Relaxed surfaces of Pt3Mg2O10H4 (R-3)

Miller indices refer to the conventional cell with roughly a = 29.8 Å, c = 3.1 Å. A slab's termination, or an adsorbate's site, needn't be the most stable one. Unless it was free, the lattice is the bulk crystal's, which may come from another functional.

A (3-1-21) slab (48 H, 24 Mg, 120 O and 36 Pt atoms), relaxed in r2SCAN with the first 88 atoms held:
228
Lattice="17.2144 0 0 -8.3239 15.5982 0 0 0 27.3788" pbc="T T F"
H -7.079 13.956 11.415
Pt 2.439 3.915 11.474
O 12.461 4.024 11.498
O -6.295 13.414 11.544
O 14.928 3.22 11.611
H -0.179 3.666 11.602
Pt 11.744 8.749 11.551
O 0.584 3.087 11.767
O 3.56 14.621 11.857
O 6.024 7.168 12.012
H 7.8 12.639 11.977
Mg 5.289 13.531 11.982
O -1.636 15.391 12.101
O 11.556 6.867 12.223
O 6.928 12.275 12.156
Mg 14.871 1.302 12.325
Pt 4.162 6.397 12.303
Mg 10.668 11.492 12.281
Pt 0 14.196 12.303
O 1.396 0.52 12.45
O 13.982 5.928 12.382
O 1.636 13.002 12.505
H 0.524 0.156 12.629
O 2.3 5.627 12.594
Mg -5.289 14.862 12.624
O -3.56 13.772 12.749
O 7.74 9.707 12.839
H 8.503 9.129 13.004
O 10.61 9.575 12.995
Pt 13.794 4.046 13.055
O -4.137 8.771 13.108
Pt 5.885 8.88 13.132
O 6.295 14.979 13.061
H 7.079 14.437 13.191
O 2.84 3.189 13.309
O 4.058 8.099 13.424
H 9.478 13.14 13.446
H 4.241 1.56 13.467
O 1.108 15.421 13.478
Mg 1.036 2.269 13.604
H -4.221 11.924 13.636
O 4.1 0.637 13.734
O 9.389 12.225 13.73
Pt 2.734 14.26 13.671
O 16.339 1.504 13.849
O 13.632 2.123 13.755
Pt 12.864 6.865 13.79
O -5.119 11.606 13.825
O 4.413 13.092 13.846
H 12.734 1.806 13.943
Pt -2.545 15.067 13.909
Mg 7.477 11.461 13.975
H 16.249 0.59 14.133
H 4.272 12.17 14.113
O -0.919 13.906 14.101
O 4.454 5.63 14.156
O 5.673 10.54 14.271
Pt 2.628 4.85 14.448
H -6.89 14.891 14.388
O 12.65 4.958 14.472
Pt 11.933 9.683 14.525
O -6.106 14.348 14.518
O -2.098 4.155 14.585
H 0.01 4.6 14.576
O 0.772 4.022 14.741
O 3.749 15.556 14.831
O 6.212 8.103 14.986
H 7.989 13.574 14.951
Mg 5.478 14.466 14.956
O 6.877 0.728 15.075
O 7.117 13.209 15.13
O 11.745 7.801 15.197
Mg 15.059 2.237 15.299
Pt 4.351 7.332 15.277
Mg -6.358 12.427 15.255
Pt 0.189 15.131 15.277
O 1.585 1.455 15.424
O -3.044 6.863 15.356
O 1.825 13.936 15.479
Mg 3.224 0.198 15.598
H 0.713 1.09 15.603
O 2.489 6.561 15.568
O -3.371 14.706 15.723
O 7.929 10.642 15.813
O 14.808 0.315 16.035
Pt 13.983 4.981 16.029
H 8.691 10.064 15.978
O 10.799 10.509 15.969
H 4.508 12.108 6.272
H 10.218 9.165 6.794
O 2.089 1.894 6.965
O 4.313 12.573 7.087
H 7.427 14.869 7.111
O 10.749 6.205 7.217
Pt 2.398 13.102 7.35
H -6.475 12.46 7.619
O 0.574 13.394 7.614
Mg 0.616 0.778 7.716
O 10.14 9.227 7.747
O 7.812 15.401 7.808
O 3.828 4.075 7.998
Pt 11.463 4.637 8.017
Pt 2.186 3.012 8.44
H 6.82 10.878 8.45
O 12.372 3.139 8.581
O -6.442 12.339 8.568
Pt 10.619 7.479 8.65
O 14.897 2.294 8.775
H -1.426 2.696 8.814
O 0.417 2.276 8.917
O 5.631 6.431 8.87
Mg 4.99 12.618 8.991
O 3.267 13.789 8.955
H -7.715 14.613 9.113
O 6.563 11.472 9.158
O -6.946 15.189 9.229
Mg 14.908 0.363 9.338
Pt 3.935 5.464 9.262
Mg 10.474 10.524 9.28
Pt -0.212 13.334 9.335
O -1.726 14.575 9.322
O 2.105 4.691 9.646
O 13.923 5.018 9.619
O 11.158 5.79 9.59
H 8.174 8.133 9.656
O 7.437 8.754 9.713
Mg -5.533 13.734 9.67
O 1.228 12.088 9.792
H 6.828 13.517 9.823
O 6.048 14.076 9.95
Pt 13.644 3.16 10.077
Pt 5.697 7.865 10.141
O 10.408 8.702 10.138
O -3.834 12.775 10.063
H 9.085 12.099 10.224
O 2.701 2.347 10.263
O 12.937 7.815 10.305
H 4.101 0.542 10.356
O 3.851 7.146 10.473
O 0.882 14.524 10.538
Mg 0.869 1.323 10.591
O 13.508 1.157 10.672
H -4.437 11.066 10.68
O 9.181 11.26 10.689
Pt 2.471 13.321 10.698
O -4.422 15.248 10.672
Pt 12.696 5.934 10.835
Mg 7.267 10.522 10.837
O -5.318 10.662 10.829
O 4.134 12.159 10.829
O 16.225 0.505 10.907
H 12.627 0.801 10.865
Pt -2.754 14.085 10.897
H 4.01 11.234 11.101
O -1.114 12.969 11.147
H 7.867 15.171 11.141
O 4.254 4.739 11.154
O 5.511 9.565 11.3
O -4.006 9.712 16.128
Pt 6.091 9.777 16.114
H 7.352 15.509 16.13
O 3.014 4.156 16.275
O 9.63 0.759 16.434
H 4.482 2.489 16.484
O 4.278 8.974 16.453
H 9.606 14.127 16.485
Mg 1.265 3.204 16.728
H -4.156 12.879 16.716
O 9.501 13.196 16.708
Pt 2.945 15.242 16.682
O 4.369 1.562 16.755
O 13.833 3.073 16.76
Pt 13.034 7.792 16.802
Pt 6.04 0.406 16.882
O -0.657 2.466 16.877
H 12.958 2.65 16.908
O -5.06 12.573 16.877
O 4.612 14.067 16.905
Mg 7.628 12.432 16.972
O -0.694 14.805 17.042
O 4.671 6.558 17.099
O 12.716 5.916 17.233
H 4.398 13.181 17.226
H -0.546 1.65 17.38
O -1.78 5.072 17.371
Pt 2.824 5.856 17.436
O 5.887 11.333 17.366
O 12.364 0.947 17.522
Pt -5.263 10.583 17.523
H 0.316 5.578 17.697
O -5.882 15.228 17.663
H 1.663 0.19 17.797
O 7.284 1.639 17.788
O 1.061 4.981 17.842
O 6.458 8.966 17.925
Mg 5.727 15.566 17.899
O 11.839 8.74 18.065
Pt 8.727 0.395 18.246
Mg 15.243 3.188 18.243
O -2.88 7.792 18.221
Pt 4.606 8.232 18.322
Mg -6.383 13.322 18.305
O 1.919 14.757 18.263
O 1.946 2.255 18.422
O 7.118 14.063 18.379
H 7.894 14.638 18.453
Mg 3.517 1.098 18.591
O -3.081 15.53 18.623
O 2.892 7.291 18.71
O 8.225 11.481 18.67
H 9.035 10.959 18.817
Pt -2.162 6.229 18.879
O 11.034 11.412 18.933
O 15.007 1.361 18.976
H 1.709 2.864 19.125
Pt 6.387 10.61 19.165
O 4.717 9.65 19.594
O -1.782 4.483 19.781
O 9.577 13.901 19.823
H 15.042 1.246 19.926
Mg 7.877 12.958 19.936
O 7.938 0.333 19.967
Pt 6.112 0.621 20.228
O 4.191 1.142 20.495
H -7.245 14.456 20.497
H -1.765 4.505 20.739
O 6.52 11.728 20.655
H 4.003 1.618 21.305

A (3-1-21) slab (48 H, 24 Mg, 120 O and 36 Pt atoms), relaxed in r2SCAN with the first 88 atoms held:
228
Lattice="17.2144 0 0 -8.3239 15.5982 0 0 0 27.3788" pbc="T T F"
H -7.079 13.956 11.415
Pt 2.439 3.915 11.474
O 12.461 4.024 11.498
O -6.295 13.414 11.544
O 14.928 3.22 11.611
H -0.179 3.666 11.602
Pt 11.744 8.749 11.551
O 0.584 3.087 11.767
O 3.56 14.621 11.857
O 6.024 7.168 12.012
H 7.8 12.639 11.977
Mg 5.289 13.531 11.982
O -1.636 15.391 12.101
O 11.556 6.867 12.223
O 6.928 12.275 12.156
Mg 14.871 1.302 12.325
Pt 4.162 6.397 12.303
Mg 10.668 11.492 12.281
Pt 0 14.196 12.303
O 1.396 0.52 12.45
O 13.982 5.928 12.382
O 1.636 13.002 12.505
H 0.524 0.156 12.629
O 2.3 5.627 12.594
Mg -5.289 14.862 12.624
O -3.56 13.772 12.749
O 7.74 9.707 12.839
H 8.503 9.129 13.004
O 10.61 9.575 12.995
Pt 13.794 4.046 13.055
O -4.137 8.771 13.108
Pt 5.885 8.88 13.132
O 6.295 14.979 13.061
H 7.079 14.437 13.191
O 2.84 3.189 13.309
O 4.058 8.099 13.424
H 9.478 13.14 13.446
H 4.241 1.56 13.467
O 1.108 15.421 13.478
Mg 1.036 2.269 13.604
H -4.221 11.924 13.636
O 4.1 0.637 13.734
O 9.389 12.225 13.73
Pt 2.734 14.26 13.671
O 16.339 1.504 13.849
O 13.632 2.123 13.755
Pt 12.864 6.865 13.79
O -5.119 11.606 13.825
O 4.413 13.092 13.846
H 12.734 1.806 13.943
Pt -2.545 15.067 13.909
Mg 7.477 11.461 13.975
H 16.249 0.59 14.133
H 4.272 12.17 14.113
O -0.919 13.906 14.101
O 4.454 5.63 14.156
O 5.673 10.54 14.271
Pt 2.628 4.85 14.448
H -6.89 14.891 14.388
O 12.65 4.958 14.472
Pt 11.933 9.683 14.525
O -6.106 14.348 14.518
O -2.098 4.155 14.585
H 0.01 4.6 14.576
O 0.772 4.022 14.741
O 3.749 15.556 14.831
O 6.212 8.103 14.986
H 7.989 13.574 14.951
Mg 5.478 14.466 14.956
O 6.877 0.728 15.075
O 7.117 13.209 15.13
O 11.745 7.801 15.197
Mg 15.059 2.237 15.299
Pt 4.351 7.332 15.277
Mg -6.358 12.427 15.255
Pt 0.189 15.131 15.277
O 1.585 1.455 15.424
O -3.044 6.863 15.356
O 1.825 13.936 15.479
Mg 3.224 0.198 15.598
H 0.713 1.09 15.603
O 2.489 6.561 15.568
O -3.371 14.706 15.723
O 7.929 10.642 15.813
O 14.808 0.315 16.035
Pt 13.983 4.981 16.029
H 8.691 10.064 15.978
O 10.799 10.509 15.969
H 4.484 12.136 6.288
H 10.292 9.198 6.792
O 2.088 1.898 6.964
O 4.318 12.64 7.086
H 7.423 14.879 7.106
O 10.723 6.196 7.224
Pt 2.413 13.212 7.355
H -6.48 12.463 7.622
O 0.592 13.493 7.61
Mg 0.616 0.78 7.716
O 10.147 9.239 7.739
O 7.812 15.403 7.807
O 3.839 4.071 8
Pt 11.47 4.641 8.01
Pt 2.19 3.014 8.438
H 6.819 10.889 8.441
O 12.365 3.141 8.582
Pt 10.629 7.494 8.636
O -6.441 12.34 8.571
O 14.901 2.297 8.778
H -1.423 2.7 8.816
O 0.421 2.278 8.917
O 5.638 6.429 8.877
Mg 4.993 12.637 8.992
O 3.293 13.84 8.977
H -7.713 14.612 9.112
O 6.555 11.473 9.156
O -6.945 15.19 9.228
Mg 14.91 0.366 9.338
Pt 3.945 5.458 9.266
Mg 10.478 10.525 9.286
Pt -0.219 13.352 9.322
O -1.771 14.538 9.287
O 2.11 4.693 9.645
O 13.914 5.022 9.612
O 11.173 5.806 9.579
H 8.185 8.141 9.688
O 7.441 8.756 9.716
Mg -5.531 13.733 9.673
O 1.241 12.115 9.752
H 6.839 13.518 9.831
O 6.061 14.08 9.959
Pt 13.645 3.161 10.078
Pt 5.703 7.868 10.142
O 10.399 8.703 10.137
O -3.834 12.772 10.075
H 9.092 12.104 10.222
O 2.702 2.348 10.262
O 12.934 7.815 10.294
H 4.094 0.545 10.356
O 3.856 7.147 10.473
O 0.897 14.535 10.548
Mg 0.871 1.322 10.59
O 13.509 1.158 10.67
H -4.435 11.063 10.683
O 9.18 11.265 10.689
Pt 2.472 13.33 10.699
O -4.427 15.251 10.675
Pt 12.695 5.935 10.834
Mg 7.266 10.53 10.835
O -5.317 10.661 10.83
O 4.136 12.164 10.824
O 16.227 0.508 10.908
H 12.626 0.804 10.858
Pt -2.755 14.091 10.899
H 4.012 11.238 11.092
O -1.113 12.98 11.139
H 7.865 15.174 11.139
O 4.257 4.738 11.159
O 5.514 9.564 11.3
O -4.002 9.721 16.126
Pt 6.092 9.777 16.114
H 7.353 15.511 16.128
O 3.01 4.159 16.276
O 9.629 0.747 16.442
H 4.48 2.484 16.494
O 4.278 8.974 16.452
H 9.612 14.124 16.489
Mg 1.264 3.197 16.733
H -4.156 12.875 16.726
O 9.5 13.193 16.707
Pt 2.947 15.237 16.68
O 4.366 1.556 16.762
O 13.833 3.073 16.76
Pt 13.037 7.795 16.799
Pt 6.039 0.396 16.881
O -0.657 2.463 16.88
H 12.957 2.651 16.905
O -5.062 12.572 16.884
O 4.617 14.066 16.902
Mg 7.628 12.435 16.973
O -0.711 14.792 17.03
O 4.668 6.557 17.098
O 12.725 5.914 17.242
H 4.405 13.181 17.228
H -0.553 1.648 17.384
O -1.783 5.069 17.371
Pt 2.82 5.854 17.435
O 5.888 11.331 17.367
O 12.365 0.953 17.508
Pt -5.267 10.584 17.524
H 0.316 5.573 17.724
O -5.899 15.224 17.654
H 1.65 0.191 17.79
O 7.269 1.607 17.833
O 1.065 4.976 17.849
O 6.457 8.963 17.925
Mg 5.724 15.569 17.896
O 11.827 8.735 18.044
Mg 15.241 3.19 18.247
O -2.857 7.796 18.205
Pt 8.735 0.374 18.26
Pt 4.606 8.231 18.321
Mg -6.388 13.319 18.309
O 1.972 14.802 18.305
O 1.955 2.252 18.425
O 7.117 14.063 18.38
H 7.89 14.641 18.455
Mg 3.514 1.075 18.589
O -3.11 15.472 18.599
O 2.895 7.287 18.709
O 8.223 11.481 18.671
H 9.038 10.966 18.821
Pt -2.165 6.225 18.88
O 11.025 11.408 18.936
O 15.006 1.359 18.975
H 1.713 2.853 19.132
Pt 6.388 10.607 19.166
O 4.718 9.647 19.594
O -1.769 4.478 19.783
O 9.576 13.899 19.828
H 15.031 1.25 19.926
Mg 7.875 12.96 19.936
O 7.919 0.218 19.971
Pt 6.096 0.495 20.222
O 4.186 1.066 20.495
H -7.244 14.449 20.504
H -1.718 4.504 20.738
O 6.52 11.725 20.654
H 4.03 1.581 21.288

A (32-51) slab (48 H, 24 Mg, 120 O and 36 Pt atoms), relaxed in r2SCAN with the first 119 atoms held:
228
Lattice="17.2144 0 0 8.1351 16.798 0 0 0 28.4421" pbc="T T F"
O 18.61 3.422 11.375
H 24.448 16.652 11.412
H 17.738 3.038 11.507
Pt 12.486 9.845 11.46
O 23.576 16.268 11.544
O 19.866 6.145 11.641
Pt 11.367 12.761 11.706
O 7.405 0.691 11.776
Pt 11.058 1.246 11.829
O 14.619 2.185 11.751
H 15.403 1.71 12.043
Mg 10.101 15.628 12.009
Mg 3.035 2.411 12.142
O 6.688 3.156 12.137
O 13.443 5.076 12.081
Mg 18.061 5.285 12.084
O 21.291 8.714 12.075
H 12.545 4.718 12.172
O 12.272 8.016 12.328
Pt 19.465 7.956 12.422
O 12.737 0.297 12.533
O 16.15 4.572 12.452
H 16.847 7.69 12.508
O 5.646 11.319 12.5
O 11.179 10.956 12.564
H 4.052 4.882 12.683
H 0.588 0.613 12.781
O 4.764 1.554 12.826
Pt 8.324 2.169 12.84
O 17.609 7.165 12.801
O 14.739 7.369 12.817
Pt 20.999 10.568 12.84
O 11.884 2.785 12.854
H 16.06 3.725 12.899
O 10.044 13.768 12.863
O 7.174 13.972 12.879
H 20.731 16.254 12.998
O 3.911 4.042 13.148
O 13.604 10.181 13.116
O 19.137 9.818 13.181
H 7.936 13.447 13.172
O 8.633 16.565 13.229
Pt 22.532 13.18 13.259
O 12.511 13.12 13.353
O 9.96 1.183 13.544
Mg 13.613 1.927 13.538
H 12.238 16.418 13.508
H 18.46 2.629 13.638
O 20.706 12.422 13.605
Mg 23.936 15.851 13.597
O 11.34 16.061 13.6
Mg 14.682 5.509 13.671
O 2.029 2.154 13.93
Pt 5.59 3.093 13.851
O 9.243 3.648 13.905
Pt 13.416 8.376 13.974
O 22.132 14.992 14.04
O 18.421 4.868 14.137
H 16.124 1.301 14.173
Pt 12.297 11.291 14.221
O 15.252 0.916 14.305
H 17.549 4.484 14.269
O 19.677 7.591 14.402
O 7.216 2.137 14.538
O 14.43 3.631 14.512
Pt 11.178 14.207 14.468
Pt 10.869 2.692 14.591
Mg 1.777 0.276 14.771
H 15.214 3.156 14.804
O 13.254 6.522 14.842
Mg 17.872 6.731 14.845
O 21.102 10.16 14.837
Mg 2.846 3.858 14.904
O 6.499 4.602 14.898
H 12.356 6.165 14.934
O 12.083 9.463 15.089
O 15.961 6.018 15.213
Pt 19.276 9.403 15.183
O 12.548 1.743 15.294
H 16.658 9.136 15.27
O 10.99 12.402 15.326
O 22.671 12.765 15.261
H 3.863 6.329 15.445
H 17.613 2.06 15.543
O 4.575 3 15.588
Pt 8.135 3.616 15.602
O 11.695 4.231 15.616
O 17.42 8.611 15.563
O 14.55 8.815 15.579
Pt 20.81 12.015 15.602
O 9.855 15.214 15.625
O 24.199 15.418 15.641
H 15.871 5.171 15.661
H 12.407 0.903 15.759
O 3.722 5.488 15.909
O 18.948 11.264 15.942
O 13.415 11.627 15.878
H 7.747 14.893 15.934
O 17.524 1.213 15.99
Pt 22.344 14.626 16.02
O 12.322 14.566 16.114
H 3.914 1.066 16.27
O 9.771 2.629 16.305
Mg 13.424 3.373 16.3
Mg 15.612 0.5 16.358
O 3.016 0.709 16.361
H 18.271 4.075 16.399
Mg 14.493 6.955 16.433
O 20.517 13.869 16.367
Pt 5.401 4.539 16.613
O 1.84 3.6 16.691
O 9.054 5.094 16.666
Pt 13.228 9.822 16.736
O 21.943 16.438 16.801
H 15.935 2.747 16.935
O 18.233 6.315 16.898
H 17.36 5.93 17.03
Pt 12.108 12.738 16.983
O 15.063 2.363 17.067
O 14.185 4.273 7.064
H 4.821 1.6 7.212
H 12.191 13.026 7.229
O 13.42 7.126 7.466
H 10.857 15.982 7.48
O 4.542 0.827 7.711
O 12.465 10.065 7.703
H 1.186 1.534 8.002
O 11.578 13.009 7.965
H 14.606 0.131 8.233
Mg 14.614 2.741 8.257
Pt 13.592 5.37 8.435
O 10.567 15.93 8.393
O 2.537 4.91 8.562
Pt 12.555 8.302 8.647
Pt 14.299 16.766 8.584
O 14.689 0.861 8.848
O 1.592 1.939 8.771
Pt 11.552 11.22 8.915
O 15.936 15.984 9.098
O 4.088 7.309 9.214
Mg 10.451 14.169 9.206
Mg 3.179 0.817 9.256
Mg 18.262 3.757 9.298
O 6.949 1.601 9.407
O 16.276 3.185 9.4
H 16.443 2.243 9.539
O 13.472 3.686 9.489
O 12.382 6.547 9.633
O 5.656 9.915 9.619
H 17.031 6.174 9.738
Pt 19.624 6.387 9.67
H 8.801 15.794 9.76
H 4.367 3.394 9.918
O 14.782 5.964 9.945
O 11.335 9.481 9.864
H 12.345 2.397 9.986
H 8.055 11.973 10.039
O 7.246 12.505 9.995
O 4.932 0.071 10.148
O 17.735 5.61 10.086
Pt 21.171 9.012 10.071
O 10.265 12.352 10.076
Pt 8.633 0.613 10.193
O 12.183 1.446 10.199
O 13.705 8.728 10.308
O 4.135 2.573 10.372
O 19.306 8.287 10.436
O 8.825 15.044 10.368
Pt 22.733 11.612 10.515
O 12.646 11.678 10.559
Mg 13.921 0.588 10.717
H 1.518 1.054 10.7
H 12.465 14.951 10.829
O 18.338 16.581 10.782
Mg 14.848 4.05 10.862
O 20.888 10.914 10.863
Mg 7.019 14.291 10.9
O 11.561 14.607 10.866
Pt 5.783 1.634 11.103
O 2.274 0.68 11.175
O 9.447 2.214 11.172
Pt 13.565 6.928 11.208
O 22.393 13.497 11.276
O 19.425 9.076 17.16
O 7.011 3.567 17.269
O 14.138 5.088 17.304
Pt 10.942 15.635 17.263
Pt 10.611 4.116 17.374
O 6.456 5.994 17.396
Mg 2.635 5.23 17.514
Mg 17.572 8.282 17.539
Mg 1.517 1.665 17.629
O 13.137 8.033 17.641
O 20.949 11.668 17.57
H 14.993 4.914 17.719
H 12.226 7.774 17.828
O 15.897 7.354 17.898
O 12.154 10.963 17.886
Pt 19.122 10.956 17.939
O 22.521 14.299 18.001
O 12.256 3.165 18.102
O 11.008 13.856 18.106
O 4.258 4.346 18.152
O 15.962 0.174 18.333
Pt 7.917 5.094 18.323
O 11.41 5.666 18.291
Pt 20.671 13.568 18.385
O 17.401 10.064 18.486
O 10.005 16.654 18.513
H 12.024 2.349 18.563
H 15.346 7.66 18.622
H 16.703 10.692 18.682
H 24.808 16.44 18.718
Pt 22.227 16.196 18.779
O 17.389 2.513 18.87
O 9.357 3.863 18.875
O 18.989 12.635 18.864
Mg 15.441 2.08 19.121
Mg 13.158 4.812 19.061
O 20.557 15.258 19.259
H 17.698 3.224 19.433
O 8.715 6.331 19.516
O 14.67 3.8 19.823
O 14.024 0.829 19.935
Pt 10.535 6.277 19.929
O 12.434 6.029 20.503
H 14.75 3.869 20.776
H 12.687 6.433 21.334

A (32-51) slab (48 H, 24 Mg, 120 O and 36 Pt atoms), relaxed in r2SCAN with the first 119 atoms held:
228
Lattice="17.2144 0 0 8.1351 16.798 0 0 0 28.4421" pbc="T T F"
O 18.61 3.422 11.375
H 24.448 16.652 11.412
H 17.738 3.038 11.507
Pt 12.486 9.845 11.46
O 23.576 16.268 11.544
O 19.866 6.145 11.641
Pt 11.367 12.761 11.706
O 7.405 0.691 11.776
Pt 11.058 1.246 11.829
O 14.619 2.185 11.751
H 15.403 1.71 12.043
Mg 10.101 15.628 12.009
Mg 3.035 2.411 12.142
O 6.688 3.156 12.137
O 13.443 5.076 12.081
Mg 18.061 5.285 12.084
O 21.291 8.714 12.075
H 12.545 4.718 12.172
O 12.272 8.016 12.328
Pt 19.465 7.956 12.422
O 12.737 0.297 12.533
O 16.15 4.572 12.452
H 16.847 7.69 12.508
O 5.646 11.319 12.5
O 11.179 10.956 12.564
H 4.052 4.882 12.683
H 0.588 0.613 12.781
O 4.764 1.554 12.826
Pt 8.324 2.169 12.84
O 17.609 7.165 12.801
O 14.739 7.369 12.817
Pt 20.999 10.568 12.84
O 11.884 2.785 12.854
H 16.06 3.725 12.899
O 10.044 13.768 12.863
O 7.174 13.972 12.879
H 20.731 16.254 12.998
O 3.911 4.042 13.148
O 13.604 10.181 13.116
O 19.137 9.818 13.181
H 7.936 13.447 13.172
O 8.633 16.565 13.229
Pt 22.532 13.18 13.259
O 12.511 13.12 13.353
O 9.96 1.183 13.544
Mg 13.613 1.927 13.538
H 12.238 16.418 13.508
H 18.46 2.629 13.638
O 20.706 12.422 13.605
Mg 23.936 15.851 13.597
O 11.34 16.061 13.6
Mg 14.682 5.509 13.671
O 2.029 2.154 13.93
Pt 5.59 3.093 13.851
O 9.243 3.648 13.905
Pt 13.416 8.376 13.974
O 22.132 14.992 14.04
O 18.421 4.868 14.137
H 16.124 1.301 14.173
Pt 12.297 11.291 14.221
O 15.252 0.916 14.305
H 17.549 4.484 14.269
O 19.677 7.591 14.402
O 7.216 2.137 14.538
O 14.43 3.631 14.512
Pt 11.178 14.207 14.468
Pt 10.869 2.692 14.591
Mg 1.777 0.276 14.771
H 15.214 3.156 14.804
O 13.254 6.522 14.842
Mg 17.872 6.731 14.845
O 21.102 10.16 14.837
Mg 2.846 3.858 14.904
O 6.499 4.602 14.898
H 12.356 6.165 14.934
O 12.083 9.463 15.089
O 15.961 6.018 15.213
Pt 19.276 9.403 15.183
O 12.548 1.743 15.294
H 16.658 9.136 15.27
O 10.99 12.402 15.326
O 22.671 12.765 15.261
H 3.863 6.329 15.445
H 17.613 2.06 15.543
O 4.575 3 15.588
Pt 8.135 3.616 15.602
O 11.695 4.231 15.616
O 17.42 8.611 15.563
O 14.55 8.815 15.579
Pt 20.81 12.015 15.602
O 9.855 15.214 15.625
O 24.199 15.418 15.641
H 15.871 5.171 15.661
H 12.407 0.903 15.759
O 3.722 5.488 15.909
O 18.948 11.264 15.942
O 13.415 11.627 15.878
H 7.747 14.893 15.934
O 17.524 1.213 15.99
Pt 22.344 14.626 16.02
O 12.322 14.566 16.114
H 3.914 1.066 16.27
O 9.771 2.629 16.305
Mg 13.424 3.373 16.3
Mg 15.612 0.5 16.358
O 3.016 0.709 16.361
H 18.271 4.075 16.399
Mg 14.493 6.955 16.433
O 20.517 13.869 16.367
Pt 5.401 4.539 16.613
O 1.84 3.6 16.691
O 9.054 5.094 16.666
Pt 13.228 9.822 16.736
O 21.943 16.438 16.801
H 15.935 2.747 16.935
O 18.233 6.315 16.898
H 17.36 5.93 17.03
Pt 12.108 12.738 16.983
O 15.063 2.363 17.067
O 14.193 4.277 7.064
H 4.822 1.599 7.214
H 12.207 13.033 7.242
O 13.424 7.129 7.466
H 10.866 15.988 7.487
O 4.54 0.823 7.707
O 12.468 10.067 7.704
H 1.195 1.529 8.005
O 11.574 13.008 7.963
H 14.609 0.131 8.234
Mg 14.616 2.741 8.256
Pt 13.597 5.373 8.434
O 10.565 15.932 8.396
O 2.532 4.916 8.557
Pt 12.557 8.304 8.647
Pt 14.299 16.759 8.577
O 14.691 0.862 8.849
O 1.595 1.939 8.774
Pt 11.552 11.221 8.916
O 15.936 15.981 9.106
O 4.086 7.31 9.213
Mg 10.454 14.172 9.206
Mg 3.189 0.818 9.259
Mg 18.263 3.754 9.298
O 6.951 1.608 9.414
O 16.276 3.185 9.401
H 16.442 2.242 9.541
O 13.475 3.69 9.485
O 12.384 6.548 9.631
O 5.653 9.919 9.617
H 17.031 6.174 9.738
Pt 19.623 6.388 9.669
H 8.806 15.794 9.759
H 4.37 3.388 9.912
O 14.784 5.966 9.946
O 11.336 9.482 9.864
H 12.34 2.394 9.983
H 8.054 11.976 10.038
O 7.245 12.507 9.994
O 17.736 5.61 10.086
Pt 21.17 9.012 10.07
O 10.265 12.353 10.076
O 4.936 0.067 10.152
Pt 8.63 0.612 10.193
O 12.183 1.444 10.197
O 13.705 8.728 10.309
O 4.135 2.57 10.37
O 19.307 8.288 10.436
O 8.825 15.044 10.368
Pt 22.734 11.614 10.515
O 12.646 11.678 10.559
Mg 13.919 0.588 10.717
H 1.519 1.052 10.697
H 12.463 14.957 10.828
O 18.337 16.579 10.783
Mg 14.848 4.048 10.863
O 20.889 10.914 10.863
Mg 7.02 14.296 10.899
O 11.561 14.607 10.867
Pt 5.785 1.632 11.101
O 2.272 0.68 11.177
O 9.448 2.215 11.174
Pt 13.565 6.927 11.207
O 22.395 13.496 11.276
O 19.424 9.076 17.16
O 7.01 3.569 17.268
O 14.144 5.087 17.301
Pt 10.943 15.636 17.262
Pt 10.61 4.119 17.372
O 6.42 5.991 17.445
Mg 2.638 5.227 17.515
Mg 17.572 8.277 17.54
Mg 1.519 1.669 17.627
O 13.137 8.037 17.642
O 20.949 11.668 17.57
H 14.998 4.914 17.718
H 12.228 7.775 17.835
O 15.896 7.355 17.898
O 12.155 10.965 17.885
Pt 19.122 10.954 17.939
O 22.52 14.299 18.001
O 12.258 3.166 18.1
O 11.008 13.857 18.106
O 4.258 4.341 18.155
O 15.961 0.172 18.333
Pt 7.908 5.097 18.329
O 11.425 5.675 18.271
Pt 20.671 13.567 18.385
O 17.405 10.06 18.49
O 10.005 16.654 18.51
H 12.024 2.352 18.564
H 15.348 7.655 18.627
H 16.706 10.688 18.687
H 24.806 16.439 18.719
Pt 22.226 16.196 18.779
O 17.391 2.51 18.871
O 9.365 3.88 18.882
O 18.991 12.632 18.864
Mg 15.442 2.082 19.12
Mg 13.157 4.808 19.055
O 20.556 15.257 19.26
H 17.702 3.218 19.437
O 8.723 6.361 19.491
O 14.673 3.801 19.82
O 14.025 0.827 19.935
Pt 10.54 6.297 19.9
O 12.432 6.021 20.495
H 14.762 3.879 20.772
H 12.645 6.315 21.382
